Relaxed structures from a DFT study of gaseous TaCpCl4; name: tetrachloro(cyclopentadienyl)tantalum

They can include metastable forms and fragments. An ion may have rearranged or come apart. Learned potentials proposed many of the starting structures.

The neutral form of TaCpCl4 (5 C, 4 Cl, 5 H and 1 Ta atoms, singlet), relaxed in ωB97X-D3(BJ):
15
pbc="F F F"
Ta -0.907 -0.232 -0.695
C 0.825 1.275 0.044
C 0.042 0.961 1.184
C 0.185 -0.425 1.446
C 1.054 -0.97 0.466
C 1.451 0.082 -0.401
H 0.89 2.249 -0.438
H -0.592 1.653 1.733
H -0.327 -0.984 2.227
H 1.313 -2.022 0.355
H 2.069 -0.022 -1.291
Cl -0.227 -1.787 -2.32
Cl -0.9 1.271 -2.499
Cl -2.775 1.005 0.007
Cl -2.1 -2.055 0.182

The cation of TaCpCl4 (5 C, 4 Cl, 5 H and 1 Ta atoms, charge +1, doublet), relaxed in ωB97X-D3(BJ):
15
pbc="F F F"
Ta -0.875 -0.37 -0.637
C 0.689 1.276 0.142
C -0.011 0.784 1.276
C 0.306 -0.593 1.423
C 1.195 -0.953 0.375
C 1.432 0.205 -0.416
H 0.634 2.292 -0.252
H -0.696 1.353 1.905
H -0.083 -1.261 2.191
H 1.605 -1.947 0.196
H 2.046 0.248 -1.317
Cl -0.351 -2.049 -2.062
Cl -0.94 1.06 -2.626
Cl -2.488 1.476 -0.693
Cl -2.462 -1.52 0.496

The anion of TaCpCl4 (5 C, 4 Cl, 5 H and 1 Ta atoms, charge -1, doublet), relaxed in ωB97X-D3(BJ):
15
pbc="F F F"
Ta 0.52 0.927 -0.359
C -1.411 -0.566 -0.357
C -0.255 -1.263 -0.796
C 0.679 -1.291 0.285
C 0.086 -0.594 1.384
C -1.202 -0.155 0.977
H -2.265 -0.301 -0.976
H -0.084 -1.645 -1.8
H 1.682 -1.712 0.257
H 0.563 -0.378 2.338
H -1.87 0.478 1.558
Cl 2.578 1.316 0.861
Cl 2.049 0.429 -2.174
Cl -0.267 2.826 0.934
Cl -0.803 1.929 -2.133

The neutral form of TaCpCl3 (5 C, 3 Cl, 5 H and 1 Ta atoms, doublet), relaxed in ωB97X-D3(BJ):
14
pbc="F F F"
Ta -0.196 1.142 -0.429
C 1.177 -0.546 0.732
C -0.057 -0.302 1.409
C -1.128 -0.719 0.561
C -0.536 -1.164 -0.661
C 0.884 -1.073 -0.534
H 2.167 -0.295 1.11
H -0.159 0.133 2.404
H -2.191 -0.702 0.8
H -1.073 -1.512 -1.544
H 1.605 -1.306 -1.315
Cl 0.423 1.24 -2.669
Cl -2.09 2.461 -0.565
Cl 1.175 2.642 0.699

The cation of TaCpCl3 (5 C, 3 Cl, 5 H and 1 Ta atoms, charge +1, singlet), relaxed in ωB97X-D3(BJ):
14
pbc="F F F"
Ta 1.197 -0.421 -0.06
C -0.344 1.401 0.055
C -0.579 0.586 1.193
C -1.032 -0.682 0.737
C -1.104 -0.64 -0.684
C -0.672 0.643 -1.105
H 0.041 2.422 0.063
H -0.414 0.872 2.232
H -1.264 -1.545 1.365
H -1.408 -1.461 -1.334
H -0.579 0.984 -2.138
Cl 1.389 -2.508 -0.855
Cl 2.509 0.827 -1.382
Cl 2.26 -0.478 1.913

The anion of TaCpCl3 (5 C, 3 Cl, 5 H and 1 Ta atoms, charge -1, triplet), relaxed in ωB97X-D3(BJ):
14
pbc="F F F"
Ta -0.038 1.104 -0.427
C 1.276 -0.66 0.575
C 0.187 -0.34 1.433
C -1.042 -0.619 0.76
C -0.71 -1.114 -0.548
C 0.715 -1.128 -0.646
H 2.336 -0.557 0.805
H 0.274 0.112 2.42
H -2.047 -0.478 1.157
H -1.417 -1.417 -1.319
H 1.28 -1.391 -1.54
Cl 1.11 1.448 -2.524
Cl -2.028 2.181 -1.369
Cl 0.105 2.861 1.223
